Relaxed structures from a DFT study of interstitial B inside the layer in free-standing monolayer 2H-MoTe2

They can include metastable forms and reference structures, such as a clean host or a free molecule. Learned potentials proposed many of the starting structures, and made any amorphous part.

A slab (BMo36Te72, charge +2, net moment 1 μB), relaxed in r2SCAN+rVV10:
109
Lattice="21.2375 0 0 -10.6187 18.3922 0 0 0 20" pbc="T T F"
Te 6.962 14.232 7.764
Te 10.74 14.232 7.764
Te 8.851 5.083 7.936
Te 7.069 8.143 7.898
Te 10.633 8.143 7.898
Te 3.526 8.157 7.926
Te 14.176 8.157 7.925
Te -5.289 11.245 7.93
Te 1.754 11.245 7.93
Te 5.269 11.197 7.885
Te 8.851 11.212 7.889
Te 12.433 11.197 7.884
Te 3.533 2.029 7.984
Te 7.076 2.033 7.967
Te 10.626 2.033 7.966
Te 14.168 2.029 7.983
Te -1.768 5.117 7.967
Te 1.76 5.108 7.962
Te 5.305 5.086 7.951
Te 12.396 5.086 7.951
Te 15.942 5.108 7.962
Te -3.534 8.178 7.95
Te -0.002 8.178 7.95
Te -1.768 11.253 7.951
Te -7.064 14.318 7.962
Te -3.538 14.323 7.968
Te 0.003 14.323 7.968
Te 3.528 14.318 7.962
Te -5.325 17.384 7.989
Te -1.768 17.375 7.982
Te 1.79 17.384 7.99
Te 8.851 17.37 8.03
Te -0.017 2.034 8.075
Te 17.718 2.034 8.075
Te -8.919 17.422 8.062
Te 5.384 17.423 8.063
Mo 8.851 15.018 9.484
Mo 3.54 6.133 9.742
Mo 7.087 6.127 9.726
Mo 10.615 6.126 9.726
Mo 14.162 6.133 9.742
Mo -5.314 9.206 9.733
Mo -1.768 9.208 9.746
Mo 1.779 9.206 9.733
Mo 5.311 9.18 9.706
Mo 8.851 9.159 9.681
Mo 12.391 9.18 9.706
Mo 3.544 12.236 9.719
Mo 14.158 12.236 9.719
Mo -3.54 12.269 9.75
Mo 7.037 12.254 9.653
Mo 10.665 12.254 9.652
Mo 5.355 15.311 9.738
Mo 12.347 15.311 9.738
Mo 3.529 0.002 9.809
Mo 7.078 0.006 9.778
Mo 10.624 0.006 9.778
Mo 14.173 0.002 9.809
Mo -1.768 3.141 9.83
Mo 1.808 3.099 9.789
Mo 5.309 3.054 9.769
Mo 8.851 3.057 9.757
Mo 12.393 3.054 9.769
Mo 15.894 3.099 9.789
Mo -3.53 6.145 9.764
Mo -0.005 6.145 9.764
Mo 0.005 12.269 9.75
Mo -5.311 15.336 9.772
Mo -1.768 15.328 9.773
Mo 1.776 15.336 9.772
Mo 17.785 0.014 9.945
Mo 21.155 0.014 9.945
B 8.852 16.855 10.397
Te 8.851 11.235 11.427
Te 5.322 5.123 11.538
Te 8.851 5.116 11.535
Te 12.38 5.123 11.538
Te -3.547 8.206 11.543
Te 0.011 8.206 11.543
Te 3.554 8.186 11.526
Te 7.089 8.178 11.508
Te 10.613 8.178 11.508
Te 14.148 8.186 11.526
Te -5.318 11.242 11.536
Te -1.768 11.248 11.546
Te 1.782 11.242 11.537
Te 5.33 11.227 11.5
Te 12.372 11.227 11.499
Te -7.104 14.275 11.527
Te 3.569 14.275 11.527
Te 7.143 14.273 11.469
Te 10.559 14.272 11.468
Te 3.559 2.056 11.597
Te 7.086 2.051 11.57
Te 10.615 2.051 11.57
Te 14.143 2.057 11.597
Te 0.042 2.184 11.62
Te 17.66 2.184 11.619
Te -1.768 5.193 11.603
Te 1.786 5.161 11.568
Te 15.916 5.16 11.568
Te -3.543 14.3 11.565
Te 0.008 14.3 11.565
Te -8.846 17.317 11.6
Te 5.31 17.318 11.6
Te -5.299 17.364 11.587
Te -1.768 17.369 11.572
Te 1.763 17.364 11.587
Te 8.851 17.867 12.236

A slab (BMo36Te72, charge +2, net moment 1 μB), relaxed in r2SCAN+rVV10:
109
Lattice="21.2375 0 0 -10.6187 18.3922 0 0 0 20" pbc="T T F"
Te 17.556 2.129 8.115
Te -8.683 17.278 8.076
Te 3.547 2.003 8.215
Te 7.078 2.044 8.197
Te 10.592 2.056 8.204
Te 14.092 2.072 8.207
Te -1.816 5.099 8.195
Te 1.746 5.081 8.192
Te 5.291 5.103 8.211
Te 8.823 5.121 8.204
Te 12.344 5.137 8.2
Te 15.873 5.156 8.208
Te -0.005 8.148 8.218
Te -3.551 8.178 8.2
Te 3.535 8.163 8.203
Te 7.064 8.186 8.201
Te 10.598 8.195 8.204
Te 14.136 8.195 8.204
Te -5.286 11.226 8.202
Te -1.749 11.224 8.203
Te 1.783 11.235 8.207
Te 12.39 11.244 8.197
Te 5.319 11.254 8.204
Te 8.847 11.263 8.211
Te -7.023 14.262 8.208
Te -3.499 14.284 8.201
Te 0.026 14.299 8.204
Te 3.562 14.327 8.218
Te 7.094 14.344 8.192
Te 10.66 14.323 8.215
Te -5.242 17.347 8.208
Te -1.744 17.361 8.201
Te 1.762 17.383 8.2
Te 5.296 17.419 8.195
Te -0.017 1.993 8.267
Te 8.887 17.415 8.268
Mo 7.123 0.004 10.003
Mo 10.618 0.01 10.004
Mo 14.132 0.025 10.003
Mo 17.616 0.186 10
B 19.786 0.835 9.999
Mo 5.307 3.048 10.001
Mo 19.268 3.048 10
Mo 1.776 3.052 10
Mo 8.826 3.074 10.003
Mo 12.342 3.1 10.004
Mo 15.869 3.102 10.003
Mo -0.026 6.077 10.001
Mo 3.504 6.114 10.001
Mo 7.06 6.144 10.002
Mo 17.667 6.144 10.003
Mo 10.584 6.153 10.004
Mo 14.107 6.158 10.004
Mo -1.778 9.182 10.003
Mo 1.777 9.184 10.002
Mo 5.3 9.204 10.001
Mo 8.83 9.21 10.002
Mo 12.372 9.216 10.003
Mo 15.921 9.194 10.004
Mo -7.059 12.227 10.003
Mo -3.513 12.246 10.004
Mo 0.014 12.256 10.004
Mo 3.556 12.266 10.002
Mo 7.079 12.305 10.001
Mo 10.635 12.276 10.001
Mo -8.767 15.341 10
Mo -5.261 15.301 10.002
Mo -1.741 15.316 10.004
Mo 1.781 15.345 10.003
Mo 8.866 15.333 10
Mo 5.345 15.38 10.001
Mo -10.277 18.197 9.999
Mo -7.048 18.319 10.001
Te -0.017 1.992 11.732
Te 8.887 17.415 11.732
Te 3.545 2.003 11.786
Te 7.076 2.044 11.808
Te 10.591 2.056 11.804
Te 14.093 2.071 11.8
Te -1.814 5.097 11.808
Te 1.746 5.08 11.809
Te 5.29 5.103 11.792
Te 8.822 5.121 11.802
Te 12.344 5.137 11.809
Te 15.874 5.155 11.799
Te -0.004 8.147 11.787
Te -3.551 8.177 11.807
Te 3.535 8.162 11.8
Te 7.064 8.186 11.803
Te 10.597 8.196 11.802
Te 14.136 8.196 11.804
Te -5.287 11.227 11.806
Te -1.749 11.224 11.804
Te 1.785 11.234 11.798
Te 12.389 11.246 11.808
Te 5.32 11.254 11.799
Te 8.847 11.264 11.792
Te -7.025 14.264 11.796
Te -3.5 14.285 11.806
Te 0.026 14.299 11.803
Te 3.564 14.326 11.787
Te 7.095 14.345 11.809
Te 10.659 14.324 11.786
Te -5.244 17.348 11.795
Te -1.745 17.361 11.806
Te 1.763 17.382 11.807
Te 5.299 17.419 11.808
Te 17.559 2.127 11.888
Te -8.685 17.278 11.924

A slab (BMo36Te72, charge +1), relaxed in r2SCAN+rVV10:
109
Lattice="21.2375 0 0 -10.6187 18.3922 0 0 0 20" pbc="T T F"
Te 0.141 2.126 8.117
Te 5.145 17.275 8.084
Te 10.622 2.042 8.197
Te 14.152 2.006 8.215
Te 3.608 2.071 8.208
Te 7.11 2.054 8.207
Te -1.723 5.1 8.198
Te 5.355 5.135 8.196
Te 8.877 5.122 8.206
Te 12.409 5.101 8.213
Te 15.951 5.08 8.195
Te 1.828 5.155 8.208
Te -3.533 8.147 8.219
Te 0.012 8.177 8.197
Te 3.565 8.196 8.207
Te 7.104 8.192 8.206
Te 10.634 8.183 8.2
Te 14.164 8.164 8.208
Te -5.323 11.232 8.204
Te -1.787 11.224 8.208
Te 1.751 11.225 8.203
Te 5.31 11.243 8.196
Te 12.382 11.25 8.207
Te 8.852 11.261 8.213
Te -7.1 14.325 8.219
Te -3.561 14.297 8.208
Te -0.038 14.283 8.196
Te 3.486 14.262 8.211
Te 7.043 14.318 8.214
Te 10.605 14.339 8.194
Te 1.707 17.346 8.21
Te -8.834 17.415 8.198
Te -5.301 17.379 8.196
Te -1.791 17.361 8.203
Te 17.716 1.99 8.268
Te 8.812 17.412 8.268
Mo 3.57 0.023 10.001
Mo 7.074 0.004 10.002
Mo 10.581 0.005 10.001
Mo 0.083 0.181 10
B 19.151 0.836 10.001
Mo -1.571 3.048 10
Mo 12.39 3.044 10.001
Mo 15.925 3.049 10
Mo 1.828 3.1 10.001
Mo 5.358 3.101 10.002
Mo 8.877 3.076 10.002
Mo 0.036 6.145 10.002
Mo 7.11 6.148 10.002
Mo 10.643 6.144 10.002
Mo 14.194 6.114 10.001
Mo 17.722 6.078 10.001
Mo 3.595 6.155 10.002
Mo -1.758 9.178 10.002
Mo 1.771 9.19 10.002
Mo 5.333 9.215 10.002
Mo 8.872 9.21 10.002
Mo 12.394 9.199 10.002
Mo 15.927 9.186 10.002
Mo -0.02 12.25 10.002
Mo 3.525 12.226 10.001
Mo -3.559 12.25 10.002
Mo 7.062 12.273 10.001
Mo 10.622 12.3 10.001
Mo 14.149 12.266 10.001
Mo -5.319 15.347 10.001
Mo -1.79 15.315 10.002
Mo 1.716 15.296 10.001
Mo 5.238 15.33 10
Mo 8.833 15.331 9.999
Mo 12.353 15.375 10
Mo 6.743 18.198 9.999
Mo 3.507 18.328 10
Te 17.716 1.99 11.731
Te 8.812 17.412 11.73
Te 10.622 2.042 11.806
Te 14.153 2.005 11.786
Te 3.608 2.07 11.794
Te 7.11 2.054 11.796
Te -1.724 5.099 11.804
Te 5.355 5.135 11.808
Te 8.878 5.122 11.797
Te 12.41 5.1 11.789
Te 15.952 5.079 11.806
Te 1.828 5.154 11.795
Te -3.533 8.146 11.785
Te 0.012 8.176 11.807
Te 3.565 8.196 11.797
Te 7.105 8.192 11.797
Te 10.634 8.183 11.803
Te 14.164 8.163 11.796
Te -5.323 11.232 11.799
Te -1.787 11.225 11.796
Te 1.752 11.226 11.8
Te 5.31 11.243 11.806
Te 8.852 11.262 11.789
Te 12.382 11.25 11.795
Te -7.101 14.325 11.784
Te -3.562 14.298 11.796
Te -0.038 14.283 11.807
Te 3.487 14.263 11.791
Te 7.043 14.319 11.786
Te 10.604 14.34 11.806
Te 1.708 17.346 11.791
Te -8.835 17.415 11.803
Te -5.302 17.38 11.806
Te -1.791 17.361 11.8
Te 0.14 2.125 11.884
Te 5.146 17.275 11.916

A slab (BMo36Te72, net moment 1 μB), relaxed in r2SCAN+rVV10:
109
Lattice="21.2375 0 0 -10.6187 18.3922 0 0 0 20" pbc="T T F"
Te 5.181 17.297 8.098
Te 3.579 2.049 8.209
Te 7.099 2.048 8.203
Te 10.621 2.042 8.199
Te 14.16 2.015 8.217
Te 0.086 2.094 8.19
Te -1.745 5.147 8.161
Te 1.793 5.142 8.21
Te 5.33 5.121 8.204
Te 8.865 5.115 8.205
Te 12.404 5.101 8.212
Te 15.949 5.097 8.204
Te -3.537 8.168 8.215
Te 0.008 8.187 8.203
Te 3.553 8.189 8.204
Te 7.092 8.184 8.205
Te 10.627 8.178 8.202
Te 14.162 8.169 8.206
Te -5.314 11.237 8.201
Te -1.78 11.235 8.203
Te 1.757 11.234 8.201
Te 5.309 11.242 8.199
Te 12.386 11.244 8.205
Te 8.85 11.256 8.211
Te -7.083 14.31 8.213
Te -3.548 14.298 8.201
Te -0.025 14.291 8.196
Te 3.502 14.276 8.209
Te 7.054 14.319 8.216
Te 10.618 14.328 8.202
Te -8.804 17.373 8.158
Te -5.295 17.371 8.201
Te -1.781 17.363 8.2
Te 1.726 17.353 8.209
Te 17.715 2.011 8.261
Te 8.828 17.402 8.262
Mo 0.135 0.018 9.999
Mo 7.085 0.003 9.998
Mo 10.592 0.002 9.999
B 19.254 0.899 10
Mo 12.389 3.048 9.999
Mo 1.826 3.099 10
Mo 5.34 3.076 9.999
Mo 8.865 3.07 9.999
Mo 15.927 3.061 10.001
Mo -1.687 3.173 10.002
Mo -3.512 6.111 10.002
Mo 7.097 6.14 9.999
Mo 10.632 6.136 9.999
Mo 14.181 6.125 10
Mo 0.001 6.151 10.001
Mo 3.565 6.152 10
Mo -1.763 9.199 10.001
Mo 1.775 9.201 10
Mo 5.322 9.208 9.999
Mo 8.861 9.204 9.999
Mo 12.391 9.197 9.999
Mo 15.924 9.198 10
Mo 3.528 12.237 9.999
Mo -3.548 12.257 9.999
Mo -0.013 12.257 9.999
Mo 7.064 12.269 9.999
Mo 10.625 12.284 9.998
Mo 14.158 12.258 9.998
Mo -5.304 15.331 9.998
Mo -1.781 15.318 9.998
Mo 1.73 15.304 9.999
Mo 5.252 15.339 9.999
Mo 8.843 15.327 9.999
Mo -8.852 15.361 9.998
Mo 6.799 18.231 10.001
Mo 3.521 18.336 10
Mo -7.062 18.383 9.999
Te 17.715 2.011 11.741
Te 8.83 17.401 11.738
Te 3.58 2.048 11.79
Te 7.099 2.048 11.794
Te 10.62 2.042 11.799
Te 14.159 2.015 11.783
Te 0.087 2.093 11.812
Te -1.745 5.147 11.842
Te 1.795 5.142 11.792
Te 5.331 5.121 11.794
Te 8.864 5.115 11.793
Te 12.403 5.101 11.788
Te 15.947 5.097 11.798
Te -3.538 8.17 11.786
Te 0.008 8.188 11.798
Te 3.554 8.189 11.795
Te 7.093 8.184 11.793
Te 10.626 8.179 11.796
Te 14.161 8.17 11.794
Te -5.314 11.238 11.797
Te -1.78 11.237 11.796
Te 1.757 11.235 11.797
Te 5.309 11.242 11.799
Te 12.386 11.245 11.792
Te 8.85 11.256 11.786
Te -7.083 14.31 11.783
Te -3.548 14.299 11.795
Te -0.025 14.291 11.801
Te 3.502 14.276 11.789
Te 7.055 14.319 11.782
Te 10.618 14.328 11.795
Te -8.803 17.372 11.839
Te -5.294 17.371 11.796
Te -1.781 17.363 11.796
Te 1.725 17.353 11.789
Te 5.181 17.295 11.902

A slab (BMo36Te72, net moment 1 μB), relaxed in r2SCAN+rVV10:
109
Lattice="21.2375 0 0 -10.6187 18.3922 0 0 0 20" pbc="T T F"
Te 6.93 14.228 8.087
Te -8.652 17.405 8.06
Te 14.168 2.029 8.215
Te 17.703 2.032 8.185
Te 3.589 2.069 8.21
Te 7.123 2.062 8.194
Te 10.642 2.052 8.208
Te -1.771 5.108 8.194
Te 1.774 5.101 8.193
Te 5.325 5.121 8.213
Te 8.869 5.125 8.206
Te 12.4 5.117 8.2
Te 15.933 5.103 8.218
Te -3.552 8.175 8.199
Te -0.014 8.158 8.215
Te 3.523 8.159 8.201
Te 7.078 8.178 8.197
Te 10.62 8.198 8.215
Te 14.152 8.187 8.207
Te -1.783 11.231 8.204
Te 1.739 11.217 8.194
Te 5.262 11.203 8.21
Te -5.319 11.255 8.216
Te 8.817 11.262 8.221
Te 12.379 11.274 8.194
Te -7.048 14.331 8.199
Te -3.521 14.306 8.194
Te -0.015 14.29 8.202
Te 3.486 14.282 8.216
Te 5.287 17.333 8.198
Te -5.222 17.387 8.212
Te -1.732 17.371 8.202
Te 1.768 17.363 8.193
Te 0.014 2.017 8.251
Te 10.592 14.355 8.271
Te 8.882 17.372 8.311
Mo 3.606 0.001 10
Mo 7.147 0.03 10
Mo 10.645 0 10
Mo 17.618 0.013 10
Mo 15.945 3.043 10
Mo 1.818 3.086 10
Mo 5.362 3.071 10
Mo 8.872 3.08 10
Mo 12.404 3.078 10
Mo 19.411 3.09 10
Mo -3.527 6.141 10
Mo 0.003 6.103 10
Mo 3.529 6.127 10
Mo 7.098 6.149 10
Mo 10.638 6.143 10
Mo 14.155 6.141 10
Mo -1.791 9.191 10
Mo 1.758 9.188 10
Mo 5.296 9.163 10
Mo 8.829 9.209 10
Mo 12.392 9.237 10
Mo 15.923 9.201 10
Mo -0.013 12.246 10
Mo 3.49 12.228 10
Mo -3.538 12.277 10
Mo 7.006 12.275 10
Mo 10.616 12.272 10
Mo 14.137 12.293 10
Mo 8.531 15.141 10
Mo -5.262 15.335 10
Mo -1.768 15.323 10
Mo 1.731 15.33 10
Mo 5.285 15.275 10
Mo -8.738 15.498 10
B 10.315 16.197 10.001
Mo -10.247 18.296 10
Mo 3.527 18.357 10
Te 0.014 2.017 11.749
Te 10.592 14.355 11.73
Te 8.882 17.372 11.69
Te 14.168 2.029 11.786
Te 17.704 2.032 11.816
Te 3.589 2.069 11.79
Te 7.122 2.062 11.806
Te 10.641 2.052 11.792
Te -1.771 5.108 11.806
Te 1.775 5.101 11.807
Te 5.325 5.121 11.787
Te 8.869 5.125 11.794
Te 12.4 5.117 11.8
Te 15.933 5.103 11.782
Te -3.552 8.175 11.801
Te -0.014 8.157 11.785
Te 3.523 8.159 11.799
Te 7.078 8.178 11.804
Te 10.62 8.197 11.785
Te 14.152 8.187 11.793
Te -1.783 11.231 11.796
Te 1.739 11.217 11.807
Te 5.262 11.202 11.79
Te -5.319 11.255 11.784
Te 8.817 11.262 11.78
Te 12.379 11.274 11.807
Te -7.048 14.331 11.801
Te -3.521 14.306 11.807
Te -0.015 14.29 11.798
Te 3.486 14.282 11.784
Te 5.287 17.333 11.803
Te -5.222 17.387 11.788
Te -1.732 17.371 11.798
Te 1.768 17.363 11.808
Te 6.93 14.228 11.914
Te -8.651 17.405 11.94

A slab (BMo36Te72, net moment 1 μB), relaxed in r2SCAN+rVV10:
109
Lattice="21.2375 0 0 -10.6187 18.3922 0 0 0 20" pbc="T T F"
Te -8.717 17.299 8.098
Te 3.542 2.018 8.218
Te 7.08 2.045 8.2
Te 10.602 2.051 8.204
Te 14.121 2.051 8.209
Te 17.614 2.097 8.189
Te 1.753 5.099 8.204
Te 5.297 5.104 8.213
Te 8.836 5.118 8.206
Te 12.371 5.124 8.204
Te 15.907 5.145 8.209
Te -1.791 5.15 8.16
Te -3.544 8.19 8.203
Te 0.001 8.171 8.215
Te 3.539 8.172 8.207
Te 7.074 8.181 8.203
Te 10.608 8.187 8.206
Te 14.148 8.192 8.204
Te -5.293 11.237 8.202
Te -1.757 11.239 8.204
Te 1.777 11.24 8.202
Te 5.315 11.247 8.206
Te 12.392 11.245 8.199
Te 8.851 11.259 8.212
Te -7.038 14.278 8.21
Te -3.511 14.293 8.197
Te 0.011 14.301 8.203
Te 3.546 14.312 8.214
Te 7.083 14.331 8.203
Te 10.647 14.322 8.216
Te -5.262 17.355 8.21
Te -1.756 17.365 8.202
Te 1.758 17.374 8.202
Te 5.268 17.376 8.159
Te -0.013 2.014 8.261
Te 8.873 17.403 8.261
Mo 7.11 0.005 10
Mo 10.616 0.005 9.999
Mo 17.567 0.021 9.999
B 19.685 0.903 9.999
Mo 1.775 3.064 10.001
Mo 5.313 3.051 10
Mo 8.836 3.073 10
Mo 12.36 3.079 9.999
Mo 15.874 3.101 9.999
Mo 19.387 3.176 10
Mo -0.025 6.114 10.001
Mo 3.519 6.127 10
Mo 7.068 6.14 10
Mo 10.604 6.143 9.999
Mo -3.538 6.153 10
Mo 14.136 6.155 10
Mo -5.311 9.203 10
Mo -1.773 9.201 10
Mo 1.776 9.201 10
Mo 5.31 9.2 10
Mo 8.84 9.207 10
Mo 12.379 9.211 10
Mo -7.064 12.239 10
Mo -3.523 12.259 10
Mo 0.012 12.259 10
Mo 3.543 12.26 9.999
Mo 7.076 12.287 9.999
Mo 10.637 12.272 9.999
Mo -8.788 15.342 10
Mo -5.266 15.306 10
Mo -1.756 15.32 10
Mo 1.768 15.334 9.999
Mo 8.857 15.33 9.999
Mo 5.316 15.364 9.999
Mo -10.335 18.233 10
Mo -7.058 18.338 10
Mo 3.525 18.386 9.999
Te -0.014 2.014 11.74
Te 8.872 17.403 11.738
Te 3.542 2.017 11.783
Te 7.08 2.045 11.8
Te 10.602 2.051 11.795
Te 14.121 2.051 11.79
Te 17.614 2.096 11.811
Te -1.792 5.15 11.841
Te 1.753 5.099 11.797
Te 5.297 5.104 11.788
Te 8.836 5.118 11.793
Te 12.371 5.124 11.794
Te 15.906 5.144 11.791
Te -3.545 8.19 11.798
Te 0.001 8.172 11.786
Te 3.539 8.173 11.794
Te 7.074 8.182 11.797
Te 10.608 8.187 11.794
Te 14.147 8.192 11.795
Te -5.294 11.237 11.798
Te -1.757 11.239 11.797
Te 1.777 11.24 11.798
Te 5.315 11.248 11.793
Te 12.392 11.245 11.8
Te 8.851 11.259 11.787
Te -7.038 14.278 11.789
Te -3.511 14.293 11.803
Te 0.012 14.301 11.796
Te 3.547 14.313 11.784
Te 7.083 14.331 11.796
Te 10.646 14.322 11.783
Te -5.262 17.355 11.79
Te -1.755 17.365 11.798
Te 1.758 17.374 11.797
Te 5.268 17.375 11.84
Te -8.717 17.298 11.902

A slab (BMo36Te72, net moment 1 μB), relaxed in HSE06:
109
Lattice="21.0747 0 0 -10.5374 18.2512 0 0 0 20" pbc="T T F"
Te 6.866 14.116 8.096
Te -8.591 17.277 8.084
Te 0.027 2.021 8.245
Te 7.069 2.047 8.202
Te 10.559 2.035 8.215
Te 14.058 2.006 8.221
Te 17.578 2.013 8.211
Te 3.567 2.057 8.217
Te -1.754 5.08 8.193
Te 1.764 5.07 8.203
Te 5.287 5.085 8.221
Te 8.803 5.086 8.214
Te 12.308 5.075 8.209
Te 15.813 5.06 8.226
Te -3.527 8.112 8.209
Te -0.015 8.1 8.221
Te 3.496 8.099 8.208
Te 7.024 8.116 8.204
Te 10.539 8.134 8.223
Te 14.042 8.122 8.213
Te -1.774 11.145 8.211
Te 1.72 11.131 8.2
Te 5.217 11.114 8.217
Te -5.284 11.169 8.226
Te 8.747 11.176 8.228
Te 12.282 11.186 8.2
Te -6.996 14.223 8.203
Te -3.498 14.195 8.2
Te -0.022 14.179 8.209
Te 3.45 14.167 8.224
Te -1.722 17.237 8.209
Te 1.745 17.226 8.2
Te 5.225 17.187 8.19
Te -5.182 17.253 8.218
Te 10.505 14.245 8.28
Te 8.813 17.239 8.32
Mo 3.588 0.008 10
Mo 7.09 0.028 10
Mo 10.557 -0.001 10
Mo 12.31 3.048 10
Mo 15.815 3.018 10
Mo -1.776 3.091 10
Mo 1.81 3.068 10
Mo 5.323 3.051 10
Mo 8.805 3.057 10
Mo -3.496 6.09 10
Mo 0.002 6.064 10
Mo 3.506 6.085 10
Mo 7.047 6.104 10
Mo 10.557 6.095 10
Mo 14.049 6.094 10
Mo -1.779 9.123 10
Mo 1.743 9.12 10
Mo 5.255 9.092 10
Mo 8.76 9.14 10
Mo 15.796 9.129 10
Mo 12.298 9.166 10
Mo 3.456 12.129 10
Mo -3.514 12.183 10
Mo -0.019 12.15 10
Mo 6.947 12.175 10
Mo 10.532 12.174 10
Mo 14.022 12.204 10
Mo 8.458 15.023 10
Mo -5.226 15.216 10
Mo -1.76 15.205 10
Mo 1.709 15.209 10
Mo 5.231 15.156 10
Mo -8.673 15.371 10
B 10.23 16.071 9.999
Mo -10.185 18.188 10
Mo 3.491 18.209 10
Mo 6.912 18.223 10
Te 10.505 14.246 11.719
Te 8.813 17.239 11.68
Te 0.027 2.021 11.755
Te 7.069 2.047 11.798
Te 10.56 2.035 11.785
Te 14.059 2.006 11.779
Te 17.578 2.013 11.789
Te 3.567 2.057 11.783
Te -1.754 5.08 11.807
Te 1.764 5.07 11.798
Te 5.287 5.085 11.78
Te 8.803 5.086 11.787
Te 12.308 5.075 11.791
Te 15.813 5.059 11.775
Te -3.527 8.111 11.792
Te -0.015 8.1 11.779
Te 3.496 8.099 11.792
Te 7.024 8.116 11.797
Te 10.539 8.134 11.777
Te 14.042 8.122 11.788
Te -1.774 11.145 11.79
Te 1.72 11.131 11.801
Te 5.217 11.114 11.783
Te -5.284 11.169 11.775
Te 8.747 11.176 11.772
Te 12.282 11.186 11.8
Te -6.996 14.223 11.797
Te -3.498 14.195 11.8
Te -0.022 14.179 11.792
Te 3.45 14.167 11.777
Te -1.722 17.237 11.792
Te 1.745 17.226 11.801
Te 5.226 17.187 11.81
Te -5.182 17.253 11.782
Te 6.867 14.116 11.904
Te -8.591 17.277 11.916

A slab (BMo36Te72, charge -1), relaxed in r2SCAN+rVV10:
109
Lattice="21.2375 0 0 -10.6187 18.3922 0 0 0 20" pbc="T T F"
Te -1.767 5.192 8.121
Te -8.775 17.331 8.124
Te 5.243 17.332 8.126
Te 3.544 2.027 8.213
Te 7.085 2.044 8.201
Te 10.62 2.044 8.201
Te 14.16 2.028 8.213
Te 1.759 5.12 8.211
Te 5.305 5.106 8.21
Te 8.852 5.111 8.203
Te 12.4 5.107 8.209
Te 15.946 5.121 8.21
Te -3.538 8.196 8.205
Te 0.007 8.196 8.206
Te 3.544 8.18 8.201
Te 7.083 8.177 8.204
Te 10.622 8.177 8.203
Te 14.162 8.181 8.199
Te -5.3 11.246 8.196
Te 1.77 11.246 8.198
Te 5.311 11.241 8.203
Te 12.395 11.242 8.201
Te -1.764 11.252 8.195
Te 8.852 11.252 8.213
Te -7.06 14.296 8.209
Te -3.527 14.304 8.195
Te -0.002 14.304 8.197
Te 3.529 14.296 8.211
Te 7.067 14.315 8.216
Te 10.637 14.315 8.215
Te -5.287 17.365 8.208
Te -1.765 17.367 8.198
Te 1.757 17.365 8.21
Te 0.004 2.045 8.258
Te 17.699 2.046 8.26
Te 8.852 17.37 8.262
Mo 7.099 0.002 9.996
Mo 10.608 0.002 9.997
B 19.472 1.024 10.005
Mo 1.792 3.079 9.999
Mo 5.319 3.055 9.997
Mo 8.852 3.067 9.995
Mo 12.386 3.056 9.997
Mo 15.91 3.08 9.999
Mo -1.766 3.282 10
Mo 3.535 6.143 9.996
Mo 7.082 6.133 9.996
Mo 10.623 6.133 9.995
Mo 14.169 6.145 9.995
Mo -3.502 6.153 9.996
Mo -0.031 6.153 9.996
Mo -5.312 9.213 9.994
Mo -1.765 9.223 9.994
Mo 1.781 9.212 9.996
Mo 5.313 9.198 9.997
Mo 8.853 9.198 9.997
Mo 12.392 9.199 9.995
Mo -7.066 12.25 9.996
Mo -3.53 12.267 9.994
Mo 0 12.267 9.995
Mo 3.535 12.25 9.999
Mo 7.069 12.265 10.001
Mo 10.636 12.265 9.999
Mo -8.811 15.349 10
Mo -5.284 15.317 9.996
Mo -1.765 15.323 9.995
Mo 1.753 15.317 9.998
Mo 5.28 15.35 10.002
Mo 8.853 15.304 10.004
Mo -10.429 18.287 10.003
Mo 6.897 18.288 10.004
Mo -7.076 18.353 9.999
Mo 3.544 18.355 10
Te 0.006 2.048 11.744
Te 17.698 2.049 11.744
Te 8.853 17.37 11.747
Te 3.546 2.028 11.784
Te 7.086 2.044 11.791
Te 10.619 2.045 11.792
Te 14.158 2.03 11.785
Te 1.759 5.122 11.783
Te 5.306 5.107 11.783
Te 8.853 5.111 11.788
Te 12.399 5.108 11.782
Te 15.945 5.124 11.783
Te -3.538 8.198 11.783
Te 0.006 8.198 11.784
Te 3.543 8.18 11.791
Te 7.083 8.176 11.789
Te 10.623 8.176 11.788
Te 14.163 8.181 11.789
Te -5.298 11.245 11.792
Te 1.767 11.245 11.795
Te 5.309 11.239 11.794
Te 8.854 11.249 11.785
Te 12.398 11.239 11.792
Te -1.766 11.251 11.793
Te -7.057 14.294 11.786
Te -3.527 14.302 11.794
Te -0.005 14.302 11.796
Te 3.526 14.294 11.788
Te 7.066 14.313 11.789
Te 10.64 14.312 11.788
Te -5.285 17.364 11.786
Te -1.766 17.366 11.794
Te 1.753 17.365 11.787
Te -1.767 5.196 11.873
Te -8.771 17.33 11.877
Te 5.24 17.332 11.879
